Relaxed structures: Pmmn Cu3Ge(001) on P63mc ZnO(10-10)

3 cells of Cu3Ge(001) on 4 of ZnO(10-10), with [010] along [0001]; the film is strained by +3.6% and −0.3% in the plane and −1.4% along its normal. The learned potential PET-MAD placed the film on the substrate, for up to three pairs of terminations. DFT then relaxed up to 6 Å on each side of the interface, with the rest of the substrate held and the rest of the film rigid, and the same atoms of each slab alone.

The interface (54 Cu, 18 Ge, 64 O and 64 Zn atoms), relaxed in r2SCAN+rVV10:
200
Lattice="0 5.2019 0 -12.9282 0 0 0 0 48" pbc="T T F"
O -11.315 3.217 7.032
O -8.083 3.217 7.032
O -4.851 3.217 7.032
O -1.619 3.217 7.032
Zn -11.319 5.027 7.356
Zn -8.087 5.027 7.356
Zn -4.855 5.027 7.356
Zn -1.623 5.027 7.356
Zn -9.699 2.608 7.834
Zn -6.467 2.608 7.834
Zn -3.235 2.608 7.834
Zn -0.003 2.608 7.834
O -9.703 0.644 7.961
O -6.471 0.644 7.961
O -3.239 0.644 7.961
O -0.007 0.644 7.961
O -9.697 3.235 9.791
O -6.465 3.235 9.791
O -3.233 3.235 9.791
O -0.001 3.235 9.791
Zn -9.698 5.194 9.864
Zn -6.465 5.194 9.864
Zn -3.233 5.194 9.864
Zn -0.002 5.194 9.864
O -11.313 0.644 10.74
O -8.081 0.644 10.74
O -4.849 0.644 10.74
O -1.617 0.644 10.74
Zn -11.313 2.624 10.708
Zn -8.081 2.624 10.708
Zn -4.849 2.624 10.708
Zn -1.617 2.624 10.708
Zn -11.312 0.002 12.594
Zn -8.08 0.002 12.594
Zn -4.848 0.002 12.594
Zn -1.616 0.002 12.594
O -11.312 3.228 12.594
O -8.08 3.228 12.594
O -4.848 3.228 12.594
O -1.616 3.228 12.594
O -9.696 0.627 13.527
O -6.464 0.627 13.527
O -3.232 0.627 13.527
O 0 0.627 13.527
Zn -9.696 2.603 13.527
Zn -6.464 2.603 13.527
Zn -3.232 2.603 13.527
Zn 0 2.603 13.527
Zn -9.696 0.002 15.393
Zn -6.464 0.002 15.393
Zn -3.232 0.002 15.393
Zn 0 0.002 15.393
O -9.696 3.228 15.393
O -6.464 3.228 15.393
O -3.232 3.228 15.393
O 0 3.228 15.393
O -11.312 0.627 16.326
O -8.08 0.627 16.326
O -4.848 0.627 16.326
O -1.616 0.627 16.326
Zn -11.312 2.603 16.326
Zn -8.08 2.603 16.326
Zn -4.848 2.603 16.326
Zn -1.616 2.603 16.326
Zn -11.312 0.002 18.192
Zn -8.08 0.002 18.192
Zn -4.848 0.002 18.192
Zn -1.616 0.002 18.192
O -11.312 3.228 18.192
O -8.08 3.228 18.192
O -4.848 3.228 18.192
O -1.616 3.228 18.192
O -9.696 0.627 19.125
O -6.464 0.627 19.125
O -3.232 0.627 19.125
O 0 0.627 19.125
Zn -9.696 2.603 19.125
Zn -6.464 2.603 19.125
Zn -3.232 2.603 19.125
Zn 0 2.603 19.125
Zn -9.696 0.002 20.991
Zn -6.464 0.002 20.991
Zn -3.232 0.002 20.991
Zn 0 0.002 20.991
O -9.696 3.228 20.991
O -6.464 3.228 20.991
O -3.232 3.228 20.991
O 0 3.228 20.991
O -11.312 0.627 21.924
O -8.08 0.627 21.924
O -4.848 0.627 21.924
O -1.616 0.627 21.924
Zn -11.312 2.603 21.924
Zn -8.08 2.603 21.924
Zn -4.848 2.603 21.924
Zn -1.616 2.603 21.924
Zn -11.312 0.013 23.808
O -11.312 3.232 23.802
O -8.076 3.222 23.796
O -4.848 3.204 23.797
O -1.619 3.222 23.796
Zn -8.113 5.196 23.775
Zn -4.848 5.17 23.752
Zn -1.582 5.196 23.775
O -6.463 0.61 24.643
O -3.232 0.61 24.643
O -9.694 0.633 24.74
O -0.001 0.633 24.74
Zn -9.69 2.604 24.724
Zn -6.464 2.572 24.715
Zn -3.231 2.572 24.715
Zn -0.005 2.604 24.724
Zn -6.5 5.145 26.46
Zn -3.194 5.145 26.46
Zn -9.65 0.053 26.648
Zn -0.044 0.053 26.648
O -6.438 3.184 26.596
O -3.256 3.184 26.596
O -9.662 3.273 26.597
O -0.032 3.273 26.597
O -4.847 0.543 27.371
O -11.311 0.702 27.428
O -7.982 0.682 27.433
O -1.712 0.682 27.433
Zn -11.311 2.646 27.422
Zn -8.086 2.624 27.567
Zn -4.847 2.576 27.622
Zn -1.609 2.624 27.566
Ge -4.846 5.084 29.188
Cu -11.309 0.987 29.438
Cu -7.143 0.952 29.408
Cu -2.547 0.952 29.408
Cu -6.832 3.593 29.583
Cu -2.861 3.593 29.584
Cu -11.309 3.603 29.715
Cu -4.845 2.153 30.145
Cu -9.116 2.365 30.06
Cu -0.574 2.365 30.06
Ge -9.171 4.885 30.117
Ge -0.518 4.885 30.117
Ge -11.306 2.229 31.707
Ge -6.949 2.269 31.664
Ge -2.735 2.268 31.663
Cu -11.305 4.947 31.745
Cu -6.996 4.912 31.687
Cu -2.685 4.912 31.688
Cu -4.84 3.586 32.335
Cu -9.121 1.013 32.373
Cu -4.841 0.966 32.42
Cu -0.561 1.013 32.373
Cu -9.165 3.605 32.364
Cu -0.516 3.604 32.364
Cu -11.305 1 33.895
Cu -6.995 1.004 33.861
Cu -2.687 1.004 33.862
Cu -11.305 3.585 33.877
Cu -6.989 3.596 33.852
Cu -2.692 3.596 33.852
Cu -9.15 2.299 34.6
Cu -4.841 2.299 34.6
Cu -0.531 2.299 34.6
Ge -9.15 4.9 34.56
Ge -4.841 4.9 34.56
Ge -0.531 4.9 34.56
Ge -11.305 2.299 36.11
Ge -6.995 2.299 36.11
Ge -2.686 2.299 36.11
Cu -11.305 4.9 36.07
Cu -6.995 4.9 36.07
Cu -2.686 4.9 36.07
Cu -9.15 0.992 36.758
Cu -4.84 0.992 36.758
Cu -0.531 0.992 36.758
Cu -9.153 3.607 36.759
Cu -4.844 3.607 36.759
Cu -0.535 3.607 36.759
Cu -11.307 1.014 38.307
Cu -6.998 1.014 38.307
Cu -2.688 1.014 38.307
Cu -11.309 3.586 38.308
Cu -6.999 3.586 38.308
Cu -2.69 3.586 38.308
Cu -9.156 2.3 38.879
Cu -4.846 2.3 38.879
Cu -0.537 2.3 38.879
Ge -9.148 4.901 38.9
Ge -4.838 4.901 38.9
Ge -0.529 4.901 38.9
Cu -11.301 4.902 40.545
Cu -6.991 4.902 40.545
Cu -2.682 4.902 40.545
Ge -11.302 2.301 40.696
Ge -6.993 2.301 40.696
Ge -2.684 2.301 40.696
Cu -9.146 1.006 41.009
Cu -4.837 1.006 41.009
Cu -0.527 1.006 41.009
Cu -9.148 3.593 41.009
Cu -4.838 3.593 41.009
Cu -0.529 3.593 41.009

The strained slab of Pmmn Cu3Ge(001) alone (54 Cu and 18 Ge atoms), relaxed in r2SCAN+rVV10:
72
Lattice="0 5.2019 0 -12.9282 0 0 0 0 25.6" pbc="T T F"
Cu -11.349 0.994 7.108
Cu -7.039 0.995 7.108
Cu -2.732 0.994 7.108
Cu -11.349 3.605 7.108
Cu -7.04 3.605 7.107
Cu -2.73 3.605 7.109
Ge -9.187 4.9 7.391
Ge -4.879 4.9 7.392
Ge -0.569 4.9 7.393
Cu -9.19 2.299 7.557
Cu -4.88 2.301 7.559
Cu -0.572 2.298 7.558
Ge -11.307 2.3 9.202
Ge -6.998 2.3 9.202
Ge -2.689 2.3 9.202
Cu -11.294 4.9 9.249
Cu -6.986 4.9 9.247
Cu -2.675 4.901 9.249
Cu -9.144 0.98 9.814
Cu -4.835 0.979 9.813
Cu -0.524 0.981 9.816
Cu -9.143 3.619 9.814
Cu -4.834 3.619 9.815
Cu -0.524 3.619 9.814
Cu -11.302 1.007 11.367
Cu -6.992 1.006 11.366
Cu -2.683 1.007 11.367
Cu -11.302 3.591 11.367
Cu -6.992 3.592 11.367
Cu -2.683 3.592 11.367
Ge -9.148 4.9 12.028
Ge -4.838 4.9 12.028
Ge -0.529 4.9 12.028
Cu -9.148 2.299 12.069
Cu -4.839 2.299 12.069
Cu -0.529 2.299 12.069
Cu -11.303 4.9 13.538
Cu -6.993 4.9 13.538
Cu -2.684 4.9 13.538
Ge -11.303 2.299 13.579
Ge -6.993 2.299 13.579
Ge -2.684 2.299 13.579
Cu -9.148 0.992 14.226
Cu -4.838 0.992 14.226
Cu -0.529 0.992 14.226
Cu -9.151 3.607 14.227
Cu -4.842 3.607 14.227
Cu -0.532 3.607 14.227
Cu -11.305 1.013 15.776
Cu -6.996 1.013 15.776
Cu -2.686 1.013 15.776
Cu -11.307 3.586 15.777
Cu -6.997 3.586 15.777
Cu -2.688 3.586 15.777
Cu -9.154 2.3 16.347
Cu -4.844 2.3 16.347
Cu -0.535 2.3 16.347
Ge -9.146 4.9 16.368
Ge -4.836 4.9 16.368
Ge -0.527 4.9 16.368
Cu -11.299 4.902 18.013
Cu -6.989 4.902 18.013
Cu -2.68 4.902 18.013
Ge -11.3 2.301 18.164
Ge -6.991 2.301 18.164
Ge -2.682 2.301 18.164
Cu -9.144 1.006 18.477
Cu -4.835 1.006 18.477
Cu -0.525 1.006 18.477
Cu -9.145 3.593 18.477
Cu -4.836 3.593 18.477
Cu -0.527 3.593 18.477

The interface (54 Cu, 18 Ge, 64 O and 64 Zn atoms), relaxed in r2SCAN+rVV10:
200
Lattice="0 5.2019 0 -12.9282 0 0 0 0 48" pbc="T T F"
O -11.315 3.217 6.954
O -8.083 3.217 6.954
O -4.851 3.217 6.954
O -1.619 3.217 6.954
Zn -11.319 5.027 7.277
Zn -8.087 5.027 7.277
Zn -4.855 5.027 7.277
Zn -1.623 5.027 7.277
Zn -9.699 2.608 7.755
Zn -6.467 2.608 7.755
Zn -3.235 2.608 7.755
Zn -0.003 2.608 7.755
O -9.703 0.644 7.882
O -6.471 0.644 7.882
O -3.239 0.644 7.882
O -0.007 0.644 7.882
O -9.697 3.235 9.712
O -6.465 3.235 9.712
O -3.233 3.235 9.712
O -0.001 3.235 9.712
Zn -9.698 5.194 9.784
Zn -6.465 5.194 9.784
Zn -3.233 5.194 9.784
Zn -0.002 5.194 9.784
Zn -11.313 2.624 10.629
Zn -8.081 2.624 10.629
Zn -4.849 2.624 10.629
Zn -1.617 2.624 10.629
O -11.313 0.644 10.661
O -8.081 0.644 10.661
O -4.849 0.644 10.661
O -1.617 0.644 10.661
Zn -11.312 0.002 12.515
Zn -8.08 0.002 12.515
Zn -4.848 0.002 12.515
Zn -1.616 0.002 12.515
O -11.312 3.228 12.515
O -8.08 3.228 12.515
O -4.848 3.228 12.515
O -1.616 3.228 12.515
O -9.696 0.627 13.448
O -6.464 0.627 13.448
O -3.232 0.627 13.448
O 0 0.627 13.448
Zn -9.696 2.603 13.448
Zn -6.464 2.603 13.448
Zn -3.232 2.603 13.448
Zn 0 2.603 13.448
Zn -9.696 0.002 15.314
Zn -6.464 0.002 15.314
Zn -3.232 0.002 15.314
Zn 0 0.002 15.314
O -9.696 3.228 15.314
O -6.464 3.228 15.314
O -3.232 3.228 15.314
O 0 3.228 15.314
O -11.312 0.627 16.247
O -8.08 0.627 16.247
O -4.848 0.627 16.247
O -1.616 0.627 16.247
Zn -11.312 2.603 16.247
Zn -8.08 2.603 16.247
Zn -4.848 2.603 16.247
Zn -1.616 2.603 16.247
Zn -11.312 0.002 18.113
Zn -8.08 0.002 18.113
Zn -4.848 0.002 18.113
Zn -1.616 0.002 18.113
O -11.312 3.228 18.113
O -8.08 3.228 18.113
O -4.848 3.228 18.113
O -1.616 3.228 18.113
O -9.696 0.627 19.046
O -6.464 0.627 19.046
O -3.232 0.627 19.046
O 0 0.627 19.046
Zn -9.696 2.603 19.046
Zn -6.464 2.603 19.046
Zn -3.232 2.603 19.046
Zn 0 2.603 19.046
Zn -9.696 0.002 20.912
Zn -6.464 0.002 20.912
Zn -3.232 0.002 20.912
Zn 0 0.002 20.912
O -9.696 3.228 20.912
O -6.464 3.228 20.912
O -3.232 3.228 20.912
O 0 3.228 20.912
O -11.312 0.627 21.845
O -8.08 0.627 21.845
O -4.848 0.627 21.845
O -1.616 0.627 21.845
Zn -11.312 2.603 21.845
Zn -8.08 2.603 21.845
Zn -4.848 2.603 21.845
Zn -1.616 2.603 21.845
Zn -11.311 0.012 23.715
Zn -8.079 0.025 23.731
Zn -4.847 0.012 23.715
O -11.331 3.24 23.7
O -8.079 3.246 23.707
O -4.827 3.24 23.7
O -1.615 3.231 23.694
Zn -1.615 5.198 23.695
O -3.219 0.628 24.633
O -0.011 0.628 24.633
Zn -9.711 2.612 24.591
Zn -6.447 2.612 24.591
Zn -3.217 2.597 24.623
Zn -0.013 2.597 24.623
O -9.705 0.645 24.656
O -6.454 0.645 24.656
O -9.739 3.294 26.449
O -6.418 3.294 26.449
Zn -3.189 0.006 26.494
Zn -0.04 0.007 26.494
O -3.181 3.235 26.477
O -0.048 3.235 26.477
Zn -9.738 0.069 26.567
Zn -6.418 0.069 26.567
Zn -8.079 2.668 27.241
O -11.386 0.705 27.41
O -8.078 0.729 27.358
O -4.77 0.705 27.41
Zn -11.312 2.656 27.385
Zn -4.845 2.656 27.385
O -1.615 0.624 27.527
Zn -1.614 2.607 27.533
Cu -12.163 0.776 29.307
Cu -3.988 0.776 29.306
Cu -1.612 4.793 29.31
Cu -8.075 0.799 29.373
Ge -12.383 3.43 29.541
Ge -3.768 3.429 29.541
Ge -8.075 3.463 29.57
Cu -10.208 2.193 30.124
Cu -5.942 2.193 30.124
Cu -1.611 2.286 30.09
Cu -10.186 4.712 30.171
Cu -5.963 4.712 30.171
Cu -12.426 4.771 31.54
Cu -3.722 4.771 31.538
Cu -12.411 2.106 31.564
Cu -8.075 2.098 31.59
Cu -3.739 2.106 31.564
Cu -8.074 4.758 31.631
Ge -1.61 0.84 32.19
Ge -10.253 0.848 32.278
Ge -5.896 0.847 32.278
Cu -10.26 3.433 32.34
Cu -5.889 3.433 32.34
Cu -1.61 3.489 32.295
Cu -12.407 0.839 33.772
Cu -8.074 0.85 33.801
Cu -3.742 0.839 33.772
Ge -12.399 3.444 33.843
Ge -8.074 3.444 33.85
Ge -3.75 3.444 33.842
Cu -10.229 2.148 34.531
Cu -5.92 2.148 34.531
Cu -1.61 2.148 34.531
Cu -10.229 4.738 34.532
Cu -5.92 4.738 34.532
Cu -1.61 4.738 34.532
Cu -12.384 2.137 35.991
Cu -8.074 2.137 35.991
Cu -3.765 2.137 35.991
Cu -12.384 4.749 35.992
Cu -8.074 4.749 35.992
Cu -3.765 4.749 35.992
Ge -10.227 0.841 36.655
Ge -5.918 0.841 36.655
Ge -1.609 0.841 36.655
Cu -10.228 3.443 36.725
Cu -5.918 3.443 36.725
Cu -1.609 3.443 36.725
Cu -12.386 0.846 38.204
Cu -8.076 0.846 38.204
Cu -3.767 0.846 38.204
Ge -12.382 3.446 38.236
Ge -8.073 3.446 38.236
Ge -3.764 3.446 38.236
Cu -10.231 2.119 38.876
Cu -5.921 2.119 38.876
Cu -1.612 2.119 38.876
Cu -10.229 4.771 38.877
Cu -5.92 4.771 38.877
Cu -1.611 4.771 38.877
Cu -12.382 2.127 40.428
Cu -8.073 2.127 40.428
Cu -3.763 2.127 40.428
Cu -12.383 4.764 40.426
Cu -8.074 4.764 40.426
Cu -3.764 4.764 40.426
Cu -10.228 3.444 40.983
Cu -5.919 3.444 40.983
Cu -1.609 3.444 40.983
Ge -10.228 0.843 41.087
Ge -5.919 0.843 41.087
Ge -1.609 0.843 41.087

The strained slab of Pmmn Cu3Ge(001) alone (54 Cu and 18 Ge atoms), relaxed in r2SCAN+rVV10:
72
Lattice="0 5.2019 0 -12.9282 0 0 0 0 25.6" pbc="T T F"
Ge -12.383 3.455 6.947
Ge -8.074 3.455 6.947
Ge -3.764 3.455 6.947
Cu -12.383 0.854 7.056
Cu -8.073 0.854 7.056
Cu -3.764 0.854 7.056
Cu -10.228 2.185 7.617
Cu -5.919 2.185 7.617
Cu -1.61 2.185 7.617
Cu -10.228 4.726 7.616
Cu -5.919 4.726 7.616
Cu -1.609 4.726 7.616
Cu -12.383 2.175 9.155
Cu -8.074 2.175 9.155
Cu -3.764 2.175 9.155
Cu -12.383 4.735 9.155
Cu -8.073 4.735 9.155
Cu -3.764 4.735 9.155
Ge -10.228 0.854 9.769
Ge -5.919 0.854 9.769
Ge -1.609 0.854 9.769
Cu -10.228 3.455 9.852
Cu -5.919 3.455 9.852
Cu -1.61 3.455 9.852
Cu -12.383 0.854 11.333
Cu -8.074 0.854 11.333
Cu -3.764 0.854 11.333
Ge -12.383 3.455 11.403
Ge -8.074 3.455 11.403
Ge -3.764 3.455 11.403
Cu -10.228 2.159 12.071
Cu -5.919 2.159 12.071
Cu -1.61 2.159 12.071
Cu -10.228 4.75 12.071
Cu -5.919 4.75 12.071
Cu -1.61 4.75 12.071
Cu -12.383 2.149 13.531
Cu -8.074 2.149 13.531
Cu -3.764 2.149 13.531
Cu -12.383 4.76 13.531
Cu -8.074 4.76 13.531
Cu -3.764 4.76 13.531
Ge -10.227 0.853 14.194
Ge -5.918 0.853 14.194
Ge -1.608 0.853 14.194
Cu -10.227 3.454 14.264
Cu -5.918 3.454 14.264
Cu -1.608 3.454 14.264
Cu -12.385 0.857 15.744
Cu -8.076 0.857 15.744
Cu -3.766 0.857 15.744
Ge -12.382 3.457 15.776
Ge -8.072 3.457 15.776
Ge -3.763 3.457 15.776
Cu -10.23 2.13 16.416
Cu -5.921 2.13 16.416
Cu -1.611 2.13 16.416
Cu -10.229 4.782 16.416
Cu -5.919 4.782 16.416
Cu -1.61 4.782 16.416
Cu -12.382 2.138 17.967
Cu -8.072 2.138 17.967
Cu -3.763 2.138 17.967
Cu -12.383 4.776 17.966
Cu -8.073 4.776 17.966
Cu -3.764 4.776 17.966
Cu -10.227 3.455 18.523
Cu -5.918 3.455 18.523
Cu -1.609 3.455 18.523
Ge -10.228 0.854 18.626
Ge -5.918 0.854 18.626
Ge -1.609 0.854 18.626
